Relaxed structures from a DFT study of Ta(NMe2)5 adsorbed on bare β-Ga2O3(010)

They can include metastable forms and reference structures, such as a clean host or a free molecule. Learned potentials proposed many of the starting structures, and made any amorphous part.

A slab (C10Ga48H30N5O72Ta), relaxed in r2SCAN+rVV10 with the first 40 atoms held:
166
Lattice="11.595 0 0 -2.9132 11.8541 0 0 0 32" pbc="T T F"
O 1.456 0.069 5.014
O 7.253 0.069 5.014
O 1.499 3.641 5.036
O 7.296 3.641 5.036
O 4.134 3.983 5
O 9.931 3.983 5
O -1.263 7.878 5.001
O 4.535 7.878 5.001
O 1.372 8.219 5.035
O 7.17 8.219 5.035
O 1.415 11.791 5.014
O 7.213 11.791 5.014
Ga 1.415 1.8 5.404
Ga 7.213 1.8 5.404
Ga -0.049 4.481 5.366
Ga 5.748 4.481 5.366
Ga 2.92 7.38 5.366
Ga 8.718 7.38 5.366
Ga 1.456 10.06 5.404
Ga 7.253 10.06 5.404
Ga 4.34 0.983 6.488
Ga 10.137 0.983 6.488
Ga 3.006 4.064 6.47
Ga 8.803 4.064 6.47
Ga -0.135 7.796 6.471
Ga 5.663 7.796 6.471
Ga -1.469 10.877 6.488
Ga 4.329 10.877 6.488
O 0.099 5.854 6.574
O 5.896 5.854 6.574
O 2.772 6.006 6.574
O 8.57 6.006 6.574
O 0.068 2.008 6.723
O 5.866 2.008 6.723
O 2.818 2.07 6.684
O 8.616 2.07 6.684
O 0.053 9.79 6.684
O 5.85 9.79 6.684
O 2.803 9.852 6.723
O 8.6 9.852 6.723
O 4.192 4.068 8.035
O -1.337 7.785 8.039
O 4.476 7.806 8.043
O 4.302 0.021 8.131
O 10.09 0.001 8.074
O 1.561 3.878 8.109
O 7.356 3.872 8.123
O 9.991 4.083 8.056
O 1.313 7.996 8.137
O 7.105 7.99 8.121
O 4.369 11.82 8.146
O -1.417 11.851 8.081
Ga 1.337 1.901 8.235
Ga 0.016 4.928 8.197
Ga 5.807 4.913 8.186
Ga 8.641 6.927 8.193
Ga 2.864 6.953 8.18
Ga 7.336 9.959 8.243
Ga 7.121 1.878 8.258
Ga 1.572 9.976 8.273
Ga 3.003 4.017 9.51
Ga 8.797 4.008 9.532
Ga -0.159 7.848 9.502
Ga 5.656 7.859 9.525
Ga 10.121 1.024 9.567
O 8.578 2.068 9.636
Ga -1.444 10.83 9.579
Ga 4.316 0.992 9.7
O 0.147 1.865 9.721
O 2.772 2.043 9.658
O 0.038 5.95 9.713
O 2.805 5.923 9.667
O 8.653 5.923 9.713
O 5.866 5.957 9.67
O 0.105 9.778 9.654
O 5.902 9.826 9.681
O 8.519 10.015 9.739
Ga 4.36 10.882 9.741
O 5.936 1.847 9.755
O 2.746 10.001 9.811
O 4.28 4 10.979
O 4.4 7.877 11.033
O 1.515 3.862 11.056
O 7.278 3.884 11.108
O 10.063 3.905 11.083
O -1.373 7.95 11.053
O 7.179 8.017 11.084
O 10.004 0.128 11.207
O 1.469 8.016 11.215
O -1.341 11.78 11.186
Ga 1.355 1.868 11.296
Ga 0.007 4.93 11.299
Ga 5.784 5.009 11.28
Ga 2.914 6.825 11.284
Ga 8.682 6.938 11.291
Ga 7.324 10.033 11.328
O 1.342 11.852 11.291
Ga 6.966 1.921 11.389
Ga 1.613 9.971 11.385
O 4.378 11.835 11.371
Ga 10.153 1.592 12.311
Ga 2.974 4.032 12.307
Ga -0.027 7.71 12.336
Ga 5.755 7.785 12.324
Ga 8.684 4.185 12.36
Ga -1.483 10.43 12.396
O 2.839 2.238 12.623
O 5.822 9.623 12.632
O 0.087 9.569 12.704
Ga 4.294 1.085 12.805
O 0.189 1.97 12.761
O 5.824 1.999 12.812
O 8.592 2.364 12.755
O 2.833 5.752 12.751
O 8.678 5.907 12.78
O -0.013 5.988 12.772
O 5.795 6.051 12.763
O 8.503 9.913 12.786
Ga 4.42 10.796 12.903
O 2.666 10.111 13.11
H 1.827 0.794 14.01
H 3.736 6.833 14.047
H 4.391 8.494 13.953
H -0.779 10.896 14.424
H 7.007 1.46 14.463
C 2.377 0.086 14.639
N 3.851 0.289 14.568
H 0.352 7.631 14.633
C 4.004 7.726 14.619
H 8.689 1.001 14.703
H -1.196 8.55 14.701
N 4.42 11.235 14.804
C 7.663 0.804 15.03
H 3.419 2.302 15.119
Ta 2.176 10.123 15.131
H 6.448 10.716 15.213
H 5.109 1.836 15.327
H 4.807 7.452 15.316
C -0.297 8.249 15.258
N 2.85 8.251 15.335
C 4.083 1.485 15.424
H 2.143 6.284 15.503
H 5.302 9.419 15.523
C 5.439 10.491 15.576
H 2.025 0.243 15.661
N 0.421 9.394 15.8
H 7.643 1.041 16.093
C 2.366 7.141 16.149
H -0.647 7.593 16.065
H 3.863 1.252 16.468
H 5.376 10.79 16.627
H 1.473 7.405 16.705
H -1.379 10.091 16.66
H 5.958 0.922 16.898
H 3.141 6.831 16.86
C -0.339 9.89 16.942
N 2.526 10.733 17.027
H 0.102 10.801 17.34
C 5.913 0.116 17.613
H -0.366 9.133 17.738
H 2.027 8.831 17.823
C 2.541 9.742 18.098
H 3.995 11.846 18.063
H 5.238 0.421 18.426
H 3.574 9.486 18.372
H 2.057 10.149 18.995

A slab (C10Ga48H30N5O72Ta), relaxed in r2SCAN+rVV10 with the first 40 atoms held:
166
Lattice="11.595 0 0 -2.9132 11.8541 0 0 0 32" pbc="T T F"
O 1.456 0.069 5.014
O 7.253 0.069 5.014
O 1.499 3.641 5.036
O 7.296 3.641 5.036
O 4.134 3.983 5
O 9.931 3.983 5
O -1.263 7.878 5.001
O 4.535 7.878 5.001
O 1.372 8.219 5.035
O 7.17 8.219 5.035
O 1.415 11.791 5.014
O 7.213 11.791 5.014
Ga 1.415 1.8 5.404
Ga 7.213 1.8 5.404
Ga -0.049 4.481 5.366
Ga 5.748 4.481 5.366
Ga 2.92 7.38 5.366
Ga 8.718 7.38 5.366
Ga 1.456 10.06 5.404
Ga 7.253 10.06 5.404
Ga 4.34 0.983 6.488
Ga 10.137 0.983 6.488
Ga 3.006 4.064 6.47
Ga 8.803 4.064 6.47
Ga -0.135 7.796 6.471
Ga 5.663 7.796 6.471
Ga -1.469 10.877 6.488
Ga 4.329 10.877 6.488
O 0.099 5.854 6.574
O 5.896 5.854 6.574
O 2.772 6.006 6.574
O 8.57 6.006 6.574
O 0.068 2.008 6.723
O 5.866 2.008 6.723
O 2.818 2.07 6.684
O 8.616 2.07 6.684
O 0.053 9.79 6.684
O 5.85 9.79 6.684
O 2.803 9.852 6.723
O 8.6 9.852 6.723
O 4.212 4.071 8.032
O 9.989 4.055 8.044
O -1.32 7.791 8.037
O 4.285 0.005 8.077
O 7.287 0 8.079
O 10.097 0.038 8.139
O 1.557 3.864 8.142
O 7.36 3.869 8.119
O 4.472 7.778 8.055
O 1.306 7.985 8.116
O 7.104 7.986 8.117
O -1.432 11.84 8.139
Ga 7.128 1.899 8.242
Ga 0.006 4.908 8.184
Ga 5.827 4.932 8.192
Ga 2.852 6.933 8.194
Ga 8.657 6.949 8.185
Ga 1.532 9.957 8.238
Ga 7.345 9.98 8.249
Ga 1.298 1.885 8.279
Ga 3.043 4.008 9.496
Ga 8.803 4.006 9.525
Ga -0.143 7.844 9.521
Ga 5.667 7.845 9.531
Ga 4.31 1.027 9.571
O 5.893 9.792 9.639
Ga 4.341 10.83 9.573
Ga 10.102 0.988 9.724
O 5.941 1.846 9.738
O 8.558 2.036 9.672
O 2.766 2.085 9.653
O 0.064 5.936 9.672
O 2.823 5.904 9.705
O 5.8 5.929 9.713
O 8.586 5.905 9.667
O 0.089 9.825 9.671
O 2.715 9.996 9.729
O 8.536 9.992 9.738
Ga -1.455 10.879 9.716
O 0.128 1.852 9.821
O 10.055 3.986 11.025
O -1.421 7.845 10.986
O 7.282 3.841 11.091
O 4.236 3.911 11.059
O 1.331 7.997 11.065
O 4.387 7.963 11.067
O 7.158 7.961 11.098
O 4.194 0.088 11.182
O 4.451 11.731 11.211
O 1.501 0.005 11.331
Ga 7.145 1.829 11.322
O 1.365 3.83 11.262
Ga 5.781 4.923 11.297
Ga -0.062 5.044 11.294
Ga 8.662 6.845 11.284
Ga 2.85 6.941 11.278
Ga 7.462 9.922 11.342
Ga 1.481 9.998 11.301
O 7.164 11.853 11.322
Ga 1.238 1.886 11.417
Ga 8.716 4.059 12.333
Ga 2.88 4.162 12.343
Ga -0.122 7.806 12.326
Ga 4.273 10.274 12.321
Ga 4.36 1.465 12.361
Ga 5.751 7.681 12.36
O 8.656 2.219 12.604
O -0.007 9.608 12.633
O 2.795 2.301 12.702
O 2.872 5.893 12.748
O 5.836 9.503 12.75
O 5.971 1.938 12.788
O 8.646 5.797 12.76
O 5.767 5.96 12.783
O -0.005 6.086 12.783
O 8.587 9.822 12.777
O 2.642 9.902 12.769
Ga -1.481 10.731 12.825
Ga 9.982 0.967 12.886
O 0.117 1.717 13.168
H 10.612 3.774 13.649
H 0.887 10.902 14.179
H 1.221 4.219 14.269
H 3.502 0.814 14.386
H 7.461 10.245 14.46
H 7.714 0.794 14.639
N -1.135 11.471 14.647
N 9.824 0.42 14.743
C 10.346 4.079 14.662
C 0.336 11.667 14.734
H 9.253 4.166 14.778
H 2.9 4.492 14.78
H -0.846 5.088 14.788
H 5.802 10.475 14.979
C 1.931 4.075 15.085
H -0.778 9.423 15.128
C 6.824 10.845 15.103
Ta 0.455 1.547 15.181
H 8.66 2.142 15.249
C 8.583 1.059 15.253
H 4.19 2.741 15.328
H -2.446 9.956 15.383
N 2.083 2.678 15.496
C -1.407 10.255 15.466
N -0.701 3.13 15.606
H 0.668 11.604 15.775
H 1.583 4.706 15.913
C 3.409 2.574 16.084
H 7.095 10.712 16.153
H 8.371 0.72 16.27
H -1.171 10.44 16.515
H 3.602 1.617 16.55
H 3.535 3.351 16.849
C 10.593 3.601 16.95
N 0.258 0.813 17.045
H -0.744 4.663 17.04
H 9.519 3.513 17.17
H 2.344 0.555 17.297
H 9.776 0.818 17.357
H -0.441 3.046 17.696
C 10.69 0.539 17.863
C 1.436 0.647 17.883
H 7.723 11.334 18.146
H -1.564 11.591 18.49
H 1.558 1.496 18.57
H 10.745 1.114 18.798

A slab (C10Ga48H30N5O72Ta), relaxed in r2SCAN+rVV10 with the first 40 atoms held:
166
Lattice="11.595 0 0 -2.9132 11.8541 0 0 0 32" pbc="T T F"
O 1.456 0.069 5.014
O 7.253 0.069 5.014
O 1.499 3.641 5.036
O 7.296 3.641 5.036
O 4.134 3.983 5
O 9.931 3.983 5
O -1.263 7.878 5.001
O 4.535 7.878 5.001
O 1.372 8.219 5.035
O 7.17 8.219 5.035
O 1.415 11.791 5.014
O 7.213 11.791 5.014
Ga 1.415 1.8 5.404
Ga 7.213 1.8 5.404
Ga -0.049 4.481 5.366
Ga 5.748 4.481 5.366
Ga 2.92 7.38 5.366
Ga 8.718 7.38 5.366
Ga 1.456 10.06 5.404
Ga 7.253 10.06 5.404
Ga 4.34 0.983 6.488
Ga 10.137 0.983 6.488
Ga 3.006 4.064 6.47
Ga 8.803 4.064 6.47
Ga -0.135 7.796 6.471
Ga 5.663 7.796 6.471
Ga -1.469 10.877 6.488
Ga 4.329 10.877 6.488
O 0.099 5.854 6.574
O 5.896 5.854 6.574
O 2.772 6.006 6.574
O 8.57 6.006 6.574
O 0.068 2.008 6.723
O 5.866 2.008 6.723
O 2.818 2.07 6.684
O 8.616 2.07 6.684
O 0.053 9.79 6.684
O 5.85 9.79 6.684
O 2.803 9.852 6.723
O 8.6 9.852 6.723
O 10.004 4.073 8.036
O 4.485 7.749 8.049
O -1.3 7.766 8.034
O 1.473 0.018 8.11
O 4.267 0.006 8.065
O 10.107 0.054 8.14
O 7.372 3.879 8.099
O 4.198 4.056 8.077
O 1.351 7.978 8.127
O 7.105 7.967 8.1
O 4.366 11.845 8.112
Ga 1.28 1.902 8.245
Ga 7.132 1.892 8.237
O 1.558 3.864 8.179
Ga 0.012 4.934 8.196
Ga 5.826 4.916 8.196
Ga 2.874 6.902 8.2
Ga 8.667 6.954 8.179
Ga 1.551 9.956 8.271
Ga 7.326 9.988 8.254
Ga 8.809 4.036 9.504
Ga 5.706 7.832 9.511
Ga -0.115 7.889 9.513
Ga 4.337 0.975 9.569
Ga 3.036 4.001 9.555
O 0.069 9.813 9.56
O 5.908 9.793 9.6
Ga -1.456 10.827 9.629
Ga 10.096 1.008 9.718
O 5.902 1.933 9.714
O 2.768 2.097 9.743
O 8.563 2.079 9.658
O 2.842 5.871 9.73
O 5.756 5.867 9.744
O 8.61 5.929 9.672
O 0.115 5.964 9.689
O 8.533 9.966 9.726
Ga 4.39 10.842 9.665
O 0.109 1.926 9.777
O 2.712 10.115 9.786
O 10.06 4.03 11.005
O -1.354 7.877 11.014
O 4.456 7.95 10.963
O 7.269 3.895 11.081
O 7.212 7.953 11.071
O 1.425 8.125 11.051
O 7.437 0.01 11.218
O 4.244 0.204 11.241
Ga 2.9 7.04 11.211
O -1.389 11.846 11.192
O 10.134 0.028 11.306
Ga 1.288 1.853 11.267
Ga 7.146 1.9 11.288
Ga -0.066 5.079 11.307
Ga 8.715 6.879 11.29
O 4.126 3.808 11.369
Ga 5.732 4.915 11.362
Ga 7.526 9.92 11.388
O 1.348 3.822 11.454
Ga 1.767 10.124 11.491
Ga 4.32 1.83 12.161
Ga 8.713 4.12 12.309
Ga 5.745 7.737 12.304
Ga 0.001 7.875 12.299
O 8.662 2.302 12.588
Ga 2.71 4.396 12.624
O 5.964 9.526 12.636
O 0.172 9.676 12.639
O 5.955 2.061 12.742
O 2.936 6.148 12.743
Ga -1.328 10.791 12.718
Ga 4.61 10.784 12.748
O 2.603 1.998 12.845
O 8.71 5.838 12.778
O 5.786 6.016 12.795
O 0.086 6.146 12.773
O 8.714 9.913 12.796
Ga 9.895 0.971 12.873
O 2.973 10.091 12.883
O 0.089 1.56 13.196
H 10.68 3.538 13.393
H 4.094 0.187 13.855
N 5.762 11.822 14.107
H 7.239 1.522 14.337
C 10.54 3.872 14.418
H 4.747 4.479 14.359
H -0.962 4.961 14.424
N -0.865 11.683 14.424
H 4.538 2.729 14.544
H 7.188 10.286 14.456
Ta 1.437 2.038 14.569
N 2.699 3.877 14.557
H 0.928 10.567 14.717
C 0.598 11.606 14.664
H 9.523 3.613 14.757
C 4.154 3.702 14.858
C 7.854 0.87 14.953
H 1.298 5.41 14.979
C 6.457 10.873 15.008
H 2.984 5.877 15.148
H -1.251 9.726 15.163
N -0.055 3.24 15.256
C 2.271 5.071 15.324
C -1.467 10.77 15.42
H -2.547 10.884 15.449
H 5.737 10.197 15.481
H 3.773 0.248 15.602
H 7.205 0.254 15.587
H 8.495 1.469 15.611
H 6.947 11.442 15.808
H 4.318 3.81 15.933
H 2.24 4.837 16.392
H -1.048 10.962 16.408
N 1.68 1.662 16.535
H -0.344 4.909 16.504
C -0.229 3.822 16.582
H 3.748 2.076 16.703
H 11.268 1.087 16.853
H 10.451 3.439 17.055
H 0.614 3.618 17.232
C 2.899 1.781 17.313
C 0.618 1.155 17.393
H 0.864 0.163 17.786
H 3.153 0.829 17.8
H 2.775 2.531 18.109
H 0.468 1.813 18.257

A slab (C10Ga48H30N5O72Ta), relaxed in r2SCAN+rVV10 with the first 40 atoms held:
166
Lattice="11.595 0 0 -2.9132 11.8541 0 0 0 32" pbc="T T F"
O 1.456 0.069 5.014
O 7.253 0.069 5.014
O 1.499 3.641 5.036
O 7.296 3.641 5.036
O 4.134 3.983 5
O 9.931 3.983 5
O -1.263 7.878 5.001
O 4.535 7.878 5.001
O 1.372 8.219 5.035
O 7.17 8.219 5.035
O 1.415 11.791 5.014
O 7.213 11.791 5.014
Ga 1.415 1.8 5.404
Ga 7.213 1.8 5.404
Ga -0.049 4.481 5.366
Ga 5.748 4.481 5.366
Ga 2.92 7.38 5.366
Ga 8.718 7.38 5.366
Ga 1.456 10.06 5.404
Ga 7.253 10.06 5.404
Ga 4.34 0.983 6.488
Ga 10.137 0.983 6.488
Ga 3.006 4.064 6.47
Ga 8.803 4.064 6.47
Ga -0.135 7.796 6.471
Ga 5.663 7.796 6.471
Ga -1.469 10.877 6.488
Ga 4.329 10.877 6.488
O 0.099 5.854 6.574
O 5.896 5.854 6.574
O 2.772 6.006 6.574
O 8.57 6.006 6.574
O 0.068 2.008 6.723
O 5.866 2.008 6.723
O 2.818 2.07 6.684
O 8.616 2.07 6.684
O 0.053 9.79 6.684
O 5.85 9.79 6.684
O 2.803 9.852 6.723
O 8.6 9.852 6.723
O 4.441 7.758 8.019
O 1.489 0.034 8.075
O 4.294 0.054 8.121
O 1.586 3.932 8.115
O 4.186 4.106 8.103
O 9.938 4.167 8.089
O -1.324 7.692 8.082
O 7.098 7.932 8.134
O 1.267 7.951 8.111
O 4.369 11.832 8.117
O 7.208 11.835 8.06
Ga 1.358 1.952 8.194
O 7.326 3.895 8.19
Ga 0.009 4.921 8.205
Ga 5.799 4.96 8.219
Ga 2.812 6.933 8.171
Ga 8.641 6.88 8.226
Ga 7.346 9.926 8.245
Ga 1.531 9.972 8.21
Ga 7.105 1.901 8.293
Ga 10.084 1.077 9.51
Ga 5.567 7.837 9.5
O 0.083 9.75 9.546
Ga 4.304 1.116 9.647
O 0.025 2.1 9.573
O 8.568 2.099 9.609
Ga 8.793 4.018 9.606
Ga 3.045 4.094 9.641
Ga -0.165 7.774 9.576
O 5.904 9.707 9.563
Ga 4.342 10.727 9.582
Ga -1.381 10.876 9.593
O 2.739 2.166 9.661
O 2.837 5.999 9.727
O 8.68 9.848 9.666
O 2.709 9.866 9.698
O 5.971 1.861 9.829
O 0.087 5.865 9.776
O 8.504 5.927 9.805
O 5.831 5.955 9.775
O 7.094 11.76 10.919
O 1.425 0.171 11.012
O 4.133 0.029 11.071
Ga 1.125 2.03 11.1
O 10.002 4.023 11.148
O -1.371 7.728 11.098
O 4.414 8.062 11.088
Ga 1.338 10.006 11.14
O 4.221 4.033 11.185
O 1.266 8.028 11.227
O 4.41 11.556 11.225
O 1.592 3.892 11.339
Ga 2.855 7.037 11.268
Ga 7.779 10.063 11.283
O 7.308 3.711 11.444
Ga 0.008 4.921 11.387
Ga 5.843 4.892 11.364
Ga 8.624 6.904 11.382
Ga 7.025 1.623 11.491
O 7.309 8.257 11.535
O -0.27 9.842 12.252
Ga 10.379 0.779 12.502
O 8.75 1.713 12.534
Ga 8.864 3.597 12.542
Ga 5.689 7.821 12.489
Ga -0.183 7.989 12.512
Ga 4.115 10.328 12.542
O 0.125 1.958 12.65
Ga 3.069 4.357 12.693
O 5.875 6.063 12.738
Ga -1.26 11.318 12.736
O 2.772 6.134 12.788
O 2.35 10.332 12.84
Ga 4.513 0.337 12.892
O 5.905 1.455 12.941
O 8.456 10.901 12.9
O -0.176 5.868 12.955
O 8.764 6.051 12.979
O 5.377 9.389 13.357
O 2.881 0.409 13.68
H 4.72 3.122 14.003
H 3.135 2.419 14.325
C 3.679 3.364 14.277
H 7.115 4.759 14.35
H 7.096 6.87 14.324
N 9.07 3.93 14.424
N -0.383 7.933 14.442
Ta 10.057 5.984 14.458
H 1.561 7.046 14.465
H 7.159 3.023 14.726
H -1.997 9.298 14.662
H 10.762 2.701 14.769
H 1.212 5.021 14.844
H 1.529 8.784 14.795
H -0.366 10.024 14.767
H 9.188 1.873 14.896
C 7.657 3.986 14.894
H 3.881 6.018 14.951
C 1.006 7.837 14.968
H 7.458 8.49 14.998
C -0.976 9.149 15.017
C 9.73 2.8 15.105
C 7.424 7.411 15.206
H 5.362 5.211 15.457
N 3.558 4.049 15.554
N 8.722 6.906 15.643
C 4.288 5.297 15.666
C 0.836 4.776 15.835
H 0.897 3.69 15.96
H 7.635 4.222 15.963
N -0.532 5.255 16.03
H 6.68 7.26 15.998
H 0.972 7.637 16.043
H -0.99 9.074 16.105
H 9.709 2.956 16.183
H 3.848 3.412 16.288
H 1.509 5.227 16.569
H 4.162 5.702 16.674
C 8.964 7.424 16.985
H 8.727 8.493 17.033
H -1.598 7.286 17.293
C -0.968 4.873 17.36
H 9.549 4.972 17.475
H -0.687 3.838 17.585
H 8.309 6.92 17.707
H -0.479 5.499 18.12
